Relaxed structures from a DFT study of Co on Se's site in free-standing monolayer 2H-MoSe2

They can include metastable forms and reference structures, such as a clean host or a free molecule. Learned potentials proposed many of the starting structures, and made any amorphous part.

A slab (CoMo36Se71, charge -1, net moment 2 μB), relaxed in HSE06:
108
Lattice="19.6876 0 0 -9.8438 17.05 0 0 0 19" pbc="T T F"
Se 0.009 1.893 7.8
Se 3.316 1.889 7.815
Se 16.38 1.883 7.811
Se -1.638 4.749 7.822
Se 1.657 4.784 7.803
Se -8.191 16.096 7.83
Se 8.166 16.07 7.805
Se 6.572 1.897 7.883
Se 9.846 1.896 7.898
Se 13.12 1.894 7.884
Se 4.932 4.743 7.877
Se 8.21 4.738 7.897
Se 11.489 4.736 7.9
Se 14.771 4.733 7.886
Se -3.281 7.579 7.886
Se 0.001 7.593 7.871
Se 3.289 7.593 7.878
Se 6.568 7.583 7.895
Se 9.849 7.579 7.905
Se 13.129 7.577 7.902
Se -4.923 10.419 7.901
Se -1.644 10.424 7.891
Se 1.638 10.427 7.887
Se 4.921 10.421 7.894
Se 8.204 10.419 7.897
Se 11.487 10.42 7.901
Se -6.564 13.26 7.887
Se -3.282 13.26 7.892
Se -0.005 13.261 7.893
Se 3.271 13.256 7.886
Se 6.554 13.25 7.881
Se 9.843 13.26 7.883
Se -4.913 16.1 7.873
Se -1.639 16.102 7.89
Se 1.631 16.1 7.888
Se 4.899 16.091 7.868
Mo 18.039 2.812 9.422
Mo 1.665 2.881 9.407
Mo 9.789 17.039 9.422
Mo 3.279 0.016 9.493
Mo 6.562 0.002 9.532
Mo 4.916 2.841 9.512
Mo 8.203 2.842 9.544
Mo 11.491 2.839 9.545
Mo 14.782 2.827 9.518
Mo -3.261 5.671 9.518
Mo 0.018 5.675 9.489
Mo 3.275 5.689 9.509
Mo 6.565 5.686 9.539
Mo 13.134 5.678 9.545
Mo -4.915 8.521 9.547
Mo -1.639 8.525 9.532
Mo 1.642 8.529 9.528
Mo 4.921 8.527 9.541
Mo 8.205 8.528 9.55
Mo -6.563 11.373 9.547
Mo -3.281 11.368 9.546
Mo -0.002 11.367 9.541
Mo 3.277 11.368 9.541
Mo 6.561 11.369 9.543
Mo 9.843 11.372 9.543
Mo -8.208 14.225 9.518
Mo -4.925 14.213 9.534
Mo -1.644 14.21 9.542
Mo 1.637 14.208 9.54
Mo 4.915 14.204 9.528
Mo 8.192 14.219 9.515
Mo -0.002 17.048 9.543
Mo 3.276 17.047 9.53
Mo 6.565 17.043 9.486
Mo 9.849 5.682 9.551
Mo 11.49 8.526 9.553
Se 3.212 1.908 11.136
Se 16.478 1.873 11.142
Se -1.588 4.66 11.128
Se 1.616 4.689 11.143
Se -8.253 16.18 11.127
Co 0.058 1.835 11.164
Se 6.541 1.896 11.18
Se 9.845 1.893 11.193
Se 13.148 1.889 11.181
Se 4.905 4.731 11.166
Se 8.199 4.735 11.194
Se 11.495 4.731 11.197
Se 14.795 4.719 11.173
Se -3.264 7.554 11.183
Se 0.004 7.553 11.161
Se 3.272 7.565 11.178
Se 6.558 7.576 11.193
Se 9.846 7.578 11.2
Se 13.135 7.572 11.197
Se -4.92 10.42 11.195
Se -1.639 10.413 11.19
Se 1.638 10.414 11.188
Se 4.919 10.421 11.191
Se 8.203 10.428 11.195
Se 11.484 10.429 11.197
Se -6.577 13.287 11.183
Se -3.289 13.268 11.191
Se -0.003 13.261 11.19
Se 3.281 13.264 11.187
Se 6.565 13.277 11.179
Se 9.839 13.288 11.171
Se -4.945 16.12 11.165
Se -1.649 16.106 11.19
Se 1.643 16.103 11.189
Se 4.935 16.109 11.16
Se 8.209 16.155 11.151

A slab (CoMo36Se71, charge -2, net moment 3 μB), relaxed in r2SCAN+rVV10:
108
Lattice="19.822 0 0 -9.911 17.1663 0 0 0 19" pbc="T T F"
Se 0.012 1.9 7.801
Se 3.336 1.898 7.812
Se 16.501 1.883 7.825
Se -1.64 4.795 7.825
Se 1.664 4.84 7.787
Se -8.235 16.189 7.812
Se 8.203 16.167 7.787
Se 6.619 1.905 7.882
Se 9.915 1.906 7.901
Se 13.214 1.903 7.887
Se 4.963 4.772 7.874
Se 8.268 4.766 7.9
Se 11.573 4.763 7.905
Se 14.881 4.76 7.889
Se -3.3 7.632 7.887
Se 6.612 7.631 7.894
Se 9.919 7.625 7.906
Se 13.224 7.623 7.905
Se 0 7.668 7.858
Se 3.31 7.652 7.873
Se -4.953 10.488 7.901
Se -1.657 10.504 7.89
Se 1.646 10.507 7.883
Se 4.951 10.493 7.89
Se 8.259 10.485 7.894
Se 11.569 10.484 7.9
Se -6.6 13.342 7.882
Se 3.286 13.347 7.883
Se 6.59 13.335 7.873
Se 9.912 13.343 7.874
Se -3.304 13.352 7.893
Se -0.009 13.356 7.892
Se -4.949 16.209 7.876
Se -1.653 16.212 7.893
Se 1.637 16.21 7.89
Se 4.922 16.193 7.858
Mo -1.639 2.853 9.441
Mo 1.685 2.937 9.404
Mo 9.861 17.1 9.404
Mo 3.29 0.008 9.499
Mo 6.605 0 9.541
Mo 14.887 2.839 9.525
Mo 4.951 2.852 9.515
Mo -3.274 5.715 9.525
Mo 3.293 5.736 9.509
Mo 6.607 5.722 9.543
Mo 0.022 5.751 9.491
Mo -1.647 8.594 9.537
Mo 1.65 8.6 9.53
Mo 4.954 8.587 9.544
Mo 3.296 11.448 9.545
Mo 6.603 11.444 9.544
Mo 9.911 11.444 9.543
Mo -0.003 11.451 9.547
Mo -8.254 14.313 9.515
Mo -4.957 14.307 9.541
Mo 1.644 14.304 9.547
Mo 4.939 14.298 9.53
Mo 8.241 14.307 9.509
Mo 6.593 17.133 9.491
Mo 3.296 17.156 9.537
Mo 8.258 2.857 9.553
Mo 11.571 2.853 9.556
Mo 9.918 5.716 9.56
Mo 13.231 5.712 9.554
Mo -4.945 8.579 9.556
Mo 8.261 8.582 9.555
Mo 11.571 8.58 9.56
Mo -6.604 11.447 9.553
Mo -3.303 11.45 9.554
Mo -1.656 14.308 9.552
Mo -0.005 17.163 9.554
Co 0.053 1.877 10.976
Se 3.216 1.927 11.139
Se 16.609 1.877 11.148
Se -1.58 4.704 11.148
Se -8.321 16.279 11.139
Se 6.582 1.907 11.196
Se 9.912 1.904 11.21
Se 13.244 1.896 11.197
Se 1.621 4.739 11.152
Se 14.91 4.743 11.186
Se 4.931 4.76 11.171
Se 8.252 4.765 11.207
Se 11.579 4.76 11.212
Se -3.279 7.609 11.197
Se 0.006 7.625 11.177
Se 3.291 7.623 11.186
Se 6.6 7.626 11.203
Se 9.914 7.628 11.213
Se 13.23 7.62 11.212
Se -4.952 10.491 11.21
Se -1.651 10.491 11.204
Se 1.649 10.492 11.2
Se 4.951 10.493 11.201
Se 8.259 10.498 11.203
Se 11.562 10.498 11.207
Se -6.62 13.373 11.196
Se -3.313 13.36 11.207
Se -0.005 13.354 11.207
Se 3.301 13.353 11.2
Se 6.607 13.366 11.186
Se 9.906 13.377 11.171
Se -4.986 16.23 11.178
Se -1.664 16.216 11.207
Se 1.652 16.211 11.204
Se 4.962 16.209 11.177
Se 8.269 16.254 11.152

A slab (CoMo36Se71, charge -2, net moment 1 μB), relaxed in r2SCAN+rVV10:
108
Lattice="19.822 0 0 -9.911 17.1663 0 0 0 19" pbc="T T F"
Se -0.012 1.923 7.801
Se 3.397 1.878 7.777
Se 16.476 1.893 7.808
Se -1.679 4.828 7.806
Se 1.635 4.754 7.85
Se -8.244 16.227 7.84
Se 8.235 16.193 7.818
Se 6.643 1.898 7.88
Se 9.92 1.903 7.897
Se 13.201 1.901 7.88
Se 4.955 4.767 7.887
Se 8.259 4.77 7.905
Se 11.556 4.771 7.903
Se 14.853 4.775 7.881
Se -0.003 7.649 7.87
Se 3.298 7.613 7.899
Se 6.603 7.631 7.914
Se 9.906 7.637 7.916
Se 13.207 7.64 7.907
Se -3.317 7.651 7.888
Se -4.962 10.502 7.906
Se -1.652 10.496 7.896
Se 1.654 10.487 7.902
Se 4.952 10.481 7.913
Se 8.257 10.497 7.915
Se 11.558 10.502 7.913
Se -3.292 13.343 7.893
Se 0.006 13.343 7.898
Se 3.301 13.34 7.898
Se 6.601 13.343 7.896
Se -6.609 13.362 7.893
Se 9.911 13.365 7.898
Se -4.915 16.19 7.859
Se -1.631 16.2 7.887
Se 1.651 16.201 7.891
Se 4.938 16.198 7.872
Mo 1.747 2.753 9.423
Mo 18.119 2.911 9.416
Mo 3.361 0.019 9.495
Mo 19.778 0.02 9.452
Mo 4.974 2.837 9.516
Mo 14.863 2.845 9.515
Mo -3.306 5.731 9.523
Mo -0.045 5.737 9.507
Mo 3.28 5.692 9.531
Mo -1.65 8.59 9.544
Mo 1.644 8.575 9.549
Mo -8.257 14.341 9.533
Mo -4.941 14.305 9.541
Mo 4.949 14.303 9.547
Mo 8.25 14.326 9.534
Mo -3.283 17.153 9.535
Mo 3.3 17.161 9.539
Mo 6.606 17.162 9.5
Mo 8.27 2.854 9.553
Mo 11.567 2.856 9.553
Mo 6.602 5.715 9.557
Mo 9.907 5.722 9.565
Mo 13.211 5.724 9.551
Mo -4.959 8.593 9.559
Mo 4.942 8.571 9.566
Mo 8.254 8.589 9.572
Mo 11.56 8.592 9.569
Mo -3.299 11.447 9.557
Mo 0.001 11.44 9.557
Mo 3.301 11.44 9.563
Mo 6.602 11.447 9.566
Mo -6.61 11.463 9.562
Mo 9.908 11.462 9.564
Mo -1.642 14.3 9.552
Mo 1.654 14.298 9.554
Mo 0.008 17.158 9.551
Co 0.019 2.008 10.961
Se 16.587 1.91 11.145
Se 1.58 4.638 11.129
Se -8.284 16.326 11.143
Se 3.293 1.878 11.177
Se 6.608 1.894 11.194
Se 9.92 1.899 11.21
Se 13.237 1.901 11.197
Se -1.639 4.718 11.161
Se 4.93 4.739 11.186
Se 8.252 4.76 11.214
Se 11.568 4.763 11.212
Se 14.88 4.752 11.179
Se -3.297 7.621 11.199
Se -0.009 7.609 11.193
Se 3.277 7.586 11.205
Se 6.596 7.619 11.22
Se 9.909 7.631 11.223
Se 13.218 7.628 11.215
Se -4.957 10.502 11.215
Se -1.651 10.484 11.211
Se 1.649 10.477 11.212
Se 4.948 10.483 11.22
Se 8.258 10.505 11.223
Se 11.561 10.51 11.22
Se 0.004 13.347 11.212
Se -6.616 13.392 11.201
Se -3.3 13.355 11.208
Se 3.307 13.352 11.213
Se 6.611 13.374 11.207
Se 9.913 13.399 11.197
Se -4.949 16.217 11.183
Se -1.645 16.208 11.205
Se 1.662 16.21 11.206
Se 4.972 16.225 11.182
Se 8.279 16.289 11.17

A slab (CoMo36Se71, charge -2, net moment 3 μB), relaxed in HSE06:
108
Lattice="19.6876 0 0 -9.8438 17.05 0 0 0 19" pbc="T T F"
Se 0.007 1.89 7.825
Se 3.318 1.879 7.818
Se 16.38 1.869 7.823
Se -1.632 4.772 7.823
Se 1.651 4.801 7.803
Se -8.172 16.078 7.818
Se 8.152 16.061 7.803
Se 6.576 1.89 7.882
Se 9.847 1.892 7.901
Se 13.121 1.889 7.886
Se 4.928 4.738 7.879
Se 8.21 4.733 7.899
Se 11.492 4.731 7.902
Se 14.776 4.73 7.888
Se -3.278 7.584 7.886
Se 0.002 7.611 7.866
Se 3.287 7.598 7.878
Se 6.566 7.58 7.896
Se 9.85 7.574 7.905
Se 13.133 7.573 7.902
Se -4.918 10.418 7.901
Se -1.643 10.432 7.891
Se 1.638 10.434 7.887
Se 4.919 10.421 7.894
Se 8.203 10.416 7.896
Se 11.49 10.415 7.899
Se 6.547 13.246 7.878
Se -6.552 13.251 7.882
Se -3.278 13.261 7.893
Se -0.006 13.264 7.895
Se 3.267 13.256 7.887
Se 9.845 13.255 7.879
Se -4.913 16.098 7.88
Se -1.639 16.1 7.893
Se 1.629 16.099 7.891
Se 4.894 16.085 7.866
Mo 18.035 2.849 9.43
Mo 1.68 2.906 9.406
Mo 9.808 16.983 9.405
Mo 3.274 0.004 9.498
Mo 6.565 -0.001 9.535
Mo 4.922 2.83 9.511
Mo 8.204 2.837 9.546
Mo 11.491 2.835 9.548
Mo 14.779 2.822 9.518
Mo -3.258 5.682 9.518
Mo 0.016 5.708 9.49
Mo 3.272 5.698 9.508
Mo 6.564 5.683 9.538
Mo 13.138 5.676 9.545
Mo -4.913 8.522 9.548
Mo -1.637 8.537 9.532
Mo 1.641 8.541 9.528
Mo 4.92 8.528 9.541
Mo 8.204 8.524 9.548
Mo -6.558 11.369 9.546
Mo -3.278 11.371 9.547
Mo -0.002 11.372 9.543
Mo 3.275 11.37 9.541
Mo 6.559 11.366 9.541
Mo 9.845 11.366 9.538
Mo -8.193 14.214 9.511
Mo -4.92 14.206 9.535
Mo -1.643 14.209 9.546
Mo 1.635 14.207 9.543
Mo 4.908 14.2 9.528
Mo 8.186 14.209 9.508
Mo -0.003 17.045 9.547
Mo 3.273 17.041 9.532
Mo 6.55 17.023 9.49
Mo 9.85 5.678 9.551
Mo 11.492 8.522 9.551
Co -0.003 1.896 11.083
Se 3.208 1.911 11.132
Se 16.482 1.872 11.139
Se -1.583 4.682 11.139
Se 1.612 4.703 11.142
Se 8.218 16.144 11.142
Se -8.254 16.158 11.132
Se 6.542 1.893 11.184
Se 9.846 1.891 11.195
Se 13.151 1.885 11.183
Se 4.9 4.726 11.16
Se 8.198 4.732 11.193
Se 11.498 4.729 11.196
Se 14.802 4.715 11.17
Se -3.26 7.56 11.183
Se 0.005 7.572 11.165
Se 3.27 7.57 11.178
Se 6.557 7.574 11.191
Se 9.847 7.576 11.197
Se 13.138 7.569 11.196
Se -4.918 10.42 11.195
Se -1.639 10.419 11.192
Se 1.638 10.42 11.19
Se 4.918 10.421 11.19
Se 8.204 10.426 11.191
Se 11.485 10.426 11.193
Se -6.571 13.279 11.184
Se -3.287 13.267 11.194
Se -0.003 13.263 11.194
Se 3.28 13.263 11.19
Se 6.564 13.274 11.177
Se 9.841 13.285 11.16
Se -4.945 16.116 11.166
Se -1.649 16.105 11.194
Se 1.642 16.101 11.192
Se 4.929 16.101 11.165

A slab (CoMo36Se71, charge -2, net moment 1 μB), relaxed in HSE06:
108
Lattice="19.6876 0 0 -9.8438 17.05 0 0 0 19" pbc="T T F"
Se -0.004 1.91 7.819
Se 3.359 1.873 7.796
Se 16.323 1.871 7.795
Se -1.65 4.76 7.827
Se 1.65 4.761 7.829
Se -8.173 16.105 7.832
Se 8.179 16.111 7.839
Se 6.59 1.889 7.881
Se 9.843 1.89 7.898
Se 13.095 1.888 7.881
Se 4.931 4.742 7.887
Se 8.208 4.74 7.903
Se 11.478 4.739 7.901
Se 14.755 4.742 7.884
Se -3.285 7.586 7.887
Se 0.001 7.574 7.889
Se 3.286 7.586 7.891
Se 6.565 7.586 7.909
Se 9.842 7.588 7.913
Se 13.121 7.587 7.905
Se -4.923 10.422 7.904
Se -1.638 10.414 7.897
Se 1.641 10.414 7.9
Se 4.925 10.423 7.91
Se 8.204 10.433 7.911
Se 11.482 10.433 7.908
Se -3.27 13.249 7.892
Se 0.002 13.248 7.897
Se 3.273 13.249 7.897
Se -6.559 13.265 7.89
Se 6.562 13.268 7.895
Se 9.842 13.283 7.897
Se -4.883 16.084 7.863
Se -1.626 16.089 7.887
Se 1.628 16.089 7.889
Se 4.887 16.084 7.867
Mo 0.013 0.023 9.444
Mo 1.736 2.814 9.405
Mo 17.942 2.815 9.403
Mo 3.326 0.008 9.49
Mo 16.361 0.017 9.492
Mo 4.936 2.823 9.513
Mo 8.208 2.838 9.546
Mo 11.478 2.839 9.546
Mo 14.748 2.824 9.512
Mo -3.274 5.685 9.515
Mo 0.001 5.658 9.506
Mo 3.273 5.683 9.519
Mo 6.565 5.684 9.546
Mo 13.121 5.685 9.543
Mo -4.918 8.525 9.55
Mo -1.641 8.52 9.541
Mo 1.641 8.519 9.543
Mo -3.275 11.363 9.548
Mo 0.001 11.358 9.549
Mo -8.194 14.238 9.525
Mo -4.908 14.206 9.533
Mo -1.635 14.2 9.544
Mo 1.636 14.201 9.546
Mo 4.91 14.207 9.538
Mo 8.197 14.242 9.528
Mo -3.263 17.039 9.529
Mo 0 17.041 9.544
Mo 3.263 17.04 9.531
Mo 9.843 5.687 9.555
Mo 4.919 8.526 9.555
Mo 8.202 8.536 9.56
Mo 11.485 8.537 9.557
Mo -6.561 11.379 9.551
Mo 3.277 11.363 9.553
Mo 6.562 11.38 9.556
Mo 9.844 11.389 9.553
Co -0.009 1.978 11.123
Se -1.623 4.64 11.13
Se 1.62 4.641 11.134
Se -8.211 16.195 11.143
Se 8.221 16.206 11.138
Se 3.253 1.876 11.151
Se 6.555 1.884 11.181
Se 9.843 1.887 11.195
Se 13.129 1.886 11.182
Se 16.429 1.882 11.155
Se 4.906 4.718 11.167
Se 8.199 4.732 11.198
Se 11.489 4.734 11.197
Se 14.781 4.722 11.164
Se -0.001 7.538 11.172
Se -3.27 7.556 11.189
Se 3.269 7.555 11.192
Se 6.558 7.575 11.202
Se 9.845 7.584 11.205
Se 13.13 7.576 11.198
Se -4.919 10.422 11.197
Se -1.638 10.406 11.197
Se 1.638 10.406 11.199
Se 4.921 10.424 11.203
Se 8.205 10.44 11.204
Se 11.485 10.44 11.202
Se -6.565 13.292 11.185
Se -3.28 13.26 11.192
Se 0 13.253 11.197
Se 3.28 13.261 11.196
Se 6.57 13.295 11.19
Se 9.844 13.313 11.18
Se -4.917 16.108 11.167
Se -1.64 16.096 11.191
Se 1.639 16.097 11.193
Se 4.919 16.11 11.17

A slab (CoMo36Se71, charge -2, net moment 1 μB), relaxed in HSE06:
108
Lattice="19.6876 0 0 -9.8438 17.05 0 0 0 19" pbc="T T F"
Se 0.013 1.887 7.816
Se 3.307 1.891 7.825
Se 16.397 1.869 7.837
Se -1.624 4.758 7.836
Se 1.661 4.819 7.793
Se 8.141 16.044 7.793
Se -8.187 16.082 7.824
Se 6.573 1.894 7.889
Se 9.848 1.894 7.91
Se 13.129 1.891 7.896
Se 4.932 4.742 7.883
Se 8.214 4.734 7.907
Se 11.498 4.731 7.914
Se 14.784 4.725 7.901
Se -3.276 7.577 7.896
Se 0.001 7.62 7.866
Se 3.29 7.607 7.88
Se 6.569 7.581 7.901
Se 9.854 7.572 7.914
Se 13.136 7.569 7.914
Se -4.92 10.416 7.91
Se -1.647 10.434 7.897
Se 1.634 10.439 7.889
Se 4.917 10.422 7.897
Se 8.204 10.412 7.901
Se 11.491 10.411 7.907
Se 6.541 13.239 7.879
Se 9.843 13.249 7.883
Se -6.557 13.252 7.889
Se -3.285 13.264 7.901
Se -0.012 13.268 7.899
Se 3.261 13.257 7.889
Se -4.925 16.105 7.888
Se -1.645 16.104 7.901
Se 1.625 16.101 7.897
Se 4.886 16.081 7.866
Mo -1.619 2.83 9.443
Mo 1.667 2.943 9.401
Mo 9.769 16.976 9.4
Mo 3.257 0.014 9.503
Mo 6.557 0.003 9.542
Mo 4.918 2.835 9.514
Mo 14.79 2.819 9.53
Mo -3.25 5.674 9.53
Mo 0.034 5.717 9.49
Mo 3.274 5.707 9.51
Mo 6.566 5.686 9.544
Mo -1.636 8.537 9.538
Mo 1.64 8.547 9.53
Mo 4.922 8.532 9.544
Mo -0.005 11.375 9.547
Mo 3.273 11.372 9.544
Mo 6.557 11.363 9.544
Mo 9.843 11.363 9.543
Mo -8.2 14.215 9.514
Mo -4.928 14.211 9.542
Mo 1.631 14.208 9.547
Mo 4.903 14.198 9.53
Mo 8.179 14.203 9.51
Mo 3.273 17.04 9.538
Mo 6.551 17.004 9.491
Mo 8.202 2.839 9.554
Mo 11.495 2.834 9.557
Mo 9.853 5.677 9.561
Mo 13.144 5.672 9.558
Mo -4.91 8.52 9.557
Mo 8.206 8.523 9.555
Mo 11.494 8.52 9.561
Mo -6.561 11.369 9.554
Mo -3.282 11.374 9.554
Mo -1.648 14.213 9.552
Mo -0.006 17.047 9.554
Co 0.076 1.85 11.119
Se 3.187 1.927 11.129
Se 16.5 1.856 11.141
Se -1.56 4.675 11.142
Se -8.278 16.168 11.129
Se 6.535 1.896 11.19
Se 9.845 1.892 11.203
Se 13.156 1.882 11.191
Se 1.615 4.721 11.151
Se 4.9 4.73 11.163
Se 8.198 4.733 11.201
Se 11.502 4.727 11.207
Se 14.812 4.71 11.184
Se -3.255 7.557 11.191
Se 0.008 7.578 11.169
Se 3.271 7.577 11.18
Se 6.557 7.575 11.197
Se 9.848 7.575 11.206
Se 13.142 7.567 11.207
Se -4.919 10.42 11.203
Se -1.641 10.421 11.197
Se 1.637 10.423 11.193
Se 4.916 10.423 11.194
Se 8.202 10.425 11.197
Se 11.484 10.425 11.201
Se -6.578 13.284 11.19
Se -3.293 13.271 11.2
Se -0.007 13.265 11.199
Se 3.276 13.263 11.193
Se 6.558 13.27 11.18
Se 9.838 13.283 11.163
Se -4.959 16.124 11.171
Se -1.655 16.108 11.2
Se 1.639 16.102 11.197
Se 4.926 16.095 11.169
Se 8.203 16.132 11.151

A slab (CoMo36Se71, charge +1, net moment 2 μB), relaxed in HSE06:
108
Lattice="19.6876 0 0 -9.8438 17.05 0 0 0 19" pbc="T T F"
Se 0.001 1.893 7.703
Se 3.282 1.911 7.781
Se 16.408 1.912 7.784
Se -1.655 4.73 7.782
Se 1.656 4.734 7.78
Se 4.927 4.738 7.85
Se -3.289 7.572 7.849
Se -0.001 7.582 7.833
Se 3.289 7.574 7.847
Se -1.645 10.419 7.849
Se 1.644 10.42 7.848
Se -6.571 13.256 7.848
Se -3.285 13.26 7.85
Se 3.284 13.26 7.848
Se 6.57 13.256 7.846
Se 9.844 13.254 7.846
Se -8.216 16.091 7.78
Se -4.921 16.103 7.834
Se 4.92 16.104 7.833
Se 8.214 16.091 7.779
Se 6.56 1.905 7.852
Se 9.844 1.902 7.864
Se 13.128 1.905 7.852
Se 8.205 4.739 7.866
Se 11.483 4.739 7.866
Se 14.762 4.737 7.851
Se 6.567 7.576 7.864
Se 9.844 7.576 7.87
Se 13.122 7.576 7.865
Se -4.928 10.415 7.861
Se 4.927 10.416 7.859
Se 8.205 10.414 7.862
Se 11.483 10.414 7.863
Se -0.001 13.263 7.852
Se -1.641 16.108 7.851
Se 1.64 16.108 7.851
Mo 3.242 0.022 9.444
Mo 16.445 0.021 9.444
Mo -0.001 0.054 9.381
Mo -1.588 2.814 9.387
Mo 1.591 2.817 9.383
Mo 0 5.642 9.443
Mo 6.552 0.008 9.494
Mo 9.843 0.003 9.506
Mo 13.135 0.008 9.494
Mo 4.892 2.839 9.489
Mo 8.195 2.844 9.513
Mo 11.493 2.844 9.513
Mo 14.796 2.839 9.49
Mo -3.265 5.662 9.488
Mo 3.267 5.664 9.485
Mo 6.559 5.681 9.513
Mo 9.844 5.682 9.521
Mo 13.13 5.68 9.514
Mo -1.643 8.515 9.492
Mo 1.642 8.515 9.491
Mo 4.92 8.518 9.51
Mo 8.203 8.524 9.519
Mo 11.485 8.524 9.52
Mo 14.768 8.517 9.511
Mo -3.284 11.366 9.504
Mo 0 11.363 9.499
Mo 3.283 11.366 9.503
Mo 6.568 11.371 9.508
Mo 9.844 11.37 9.51
Mo 13.119 11.371 9.51
Mo -8.215 14.23 9.485
Mo -4.934 14.214 9.492
Mo -1.646 14.212 9.5
Mo 1.645 14.212 9.499
Mo 4.933 14.213 9.491
Mo 8.214 14.229 9.483
Se 3.18 1.887 11.102
Se 6.534 1.895 11.149
Se 13.154 1.894 11.149
Se 16.506 1.886 11.103
Se -1.589 4.661 11.099
Se 1.592 4.664 11.096
Se 4.903 4.727 11.147
Se 14.785 4.726 11.149
Se 0 7.537 11.119
Se -3.267 7.556 11.148
Se 3.268 7.557 11.146
Se -1.639 10.41 11.148
Se 1.639 10.41 11.147
Se -6.577 13.284 11.146
Se -3.291 13.269 11.148
Se 0 13.262 11.147
Se 3.291 13.268 11.147
Se 6.576 13.283 11.145
Se 9.843 13.279 11.145
Se -4.96 16.124 11.12
Se -1.652 16.107 11.149
Se 1.651 16.107 11.149
Se 4.959 16.123 11.119
Se -8.246 16.184 11.098
Se 8.243 16.179 11.095
Se 9.844 1.894 11.16
Se 8.197 4.733 11.168
Se 11.491 4.733 11.169
Se 6.556 7.575 11.166
Se 9.844 7.578 11.172
Se 13.131 7.575 11.168
Se -4.921 10.42 11.158
Se 4.921 10.42 11.156
Se 8.203 10.426 11.165
Se 11.484 10.426 11.166
Co 0.02 1.88 11.297

A slab (CoMo36Se71, charge -1, net moment 2 μB), relaxed in HSE06:
108
Lattice="19.6876 0 0 -9.8438 17.05 0 0 0 19" pbc="T T F"
Se -0.002 1.905 7.8
Se 3.329 1.879 7.805
Se 16.358 1.886 7.801
Se -1.653 4.771 7.816
Se 1.64 4.754 7.829
Se -8.18 16.087 7.813
Se 8.191 16.1 7.821
Se 6.576 1.893 7.881
Se 9.842 1.895 7.893
Se 13.108 1.895 7.876
Se 4.924 4.737 7.882
Se 8.203 4.739 7.897
Se 11.478 4.74 7.895
Se 14.756 4.743 7.877
Se -3.289 7.587 7.885
Se -0.002 7.589 7.874
Se 3.283 7.579 7.886
Se 6.562 7.581 7.9
Se 9.841 7.584 7.905
Se 13.121 7.585 7.899
Se -4.924 10.422 7.901
Se -1.642 10.423 7.892
Se 1.641 10.421 7.892
Se 4.923 10.421 7.9
Se 8.203 10.425 7.901
Se 11.483 10.425 7.902
Se -6.559 13.258 7.887
Se -3.275 13.255 7.891
Se 0.001 13.257 7.893
Se 3.278 13.257 7.889
Se 6.562 13.262 7.884
Se 9.845 13.268 7.887
Se -4.9 16.09 7.87
Se -1.632 16.097 7.887
Se 1.634 16.098 7.885
Se 4.907 16.097 7.868
Mo 0.029 0.01 9.422
Mo 1.679 2.805 9.42
Mo 18.002 2.844 9.407
Mo 3.286 0.007 9.487
Mo 13.12 0.001 9.526
Mo 16.403 0.02 9.486
Mo 4.918 2.829 9.515
Mo 8.202 2.841 9.542
Mo 11.483 2.841 9.54
Mo 14.765 2.834 9.507
Mo -3.277 5.68 9.513
Mo -0.012 5.674 9.494
Mo 3.27 5.673 9.517
Mo 6.559 5.682 9.543
Mo 9.841 5.685 9.549
Mo 13.122 5.685 9.539
Mo -4.921 8.526 9.547
Mo -1.642 8.525 9.534
Mo 1.639 8.522 9.534
Mo 4.917 8.523 9.547
Mo -6.564 11.375 9.549
Mo -3.279 11.367 9.546
Mo 0 11.364 9.544
Mo 3.28 11.368 9.544
Mo 6.563 11.377 9.546
Mo 9.844 11.379 9.546
Mo -8.199 14.232 9.52
Mo -4.917 14.206 9.533
Mo -1.638 14.207 9.542
Mo 1.641 14.208 9.54
Mo 4.921 14.211 9.53
Mo 8.203 14.233 9.517
Mo -3.274 17.048 9.529
Mo 0.001 17.047 9.54
Mo 8.2 8.531 9.553
Mo 11.483 8.531 9.553
Se 16.46 1.897 11.141
Se -1.617 4.669 11.136
Se 1.601 4.657 11.127
Se -8.222 16.178 11.143
Se 8.241 16.187 11.127
Se 3.232 1.876 11.15
Se 6.547 1.891 11.18
Se 9.844 1.892 11.19
Se 13.141 1.893 11.176
Co 0.026 1.977 11.163
Se 4.902 4.721 11.171
Se 8.196 4.733 11.195
Se 11.488 4.734 11.193
Se 14.779 4.724 11.166
Se -3.272 7.559 11.182
Se -0.003 7.55 11.166
Se 3.267 7.555 11.183
Se 6.555 7.575 11.196
Se 9.842 7.581 11.2
Se 13.128 7.575 11.196
Se -4.921 10.422 11.196
Se -1.639 10.412 11.192
Se 1.64 10.411 11.191
Se 4.921 10.423 11.194
Se 8.203 10.433 11.197
Se 11.482 10.432 11.199
Se -6.57 13.286 11.184
Se -3.282 13.265 11.192
Se 0.002 13.26 11.191
Se 3.287 13.267 11.188
Se 6.573 13.29 11.181
Se 9.843 13.297 11.174
Se -4.934 16.113 11.162
Se -1.642 16.104 11.188
Se 1.647 16.105 11.186
Se 4.94 16.12 11.159
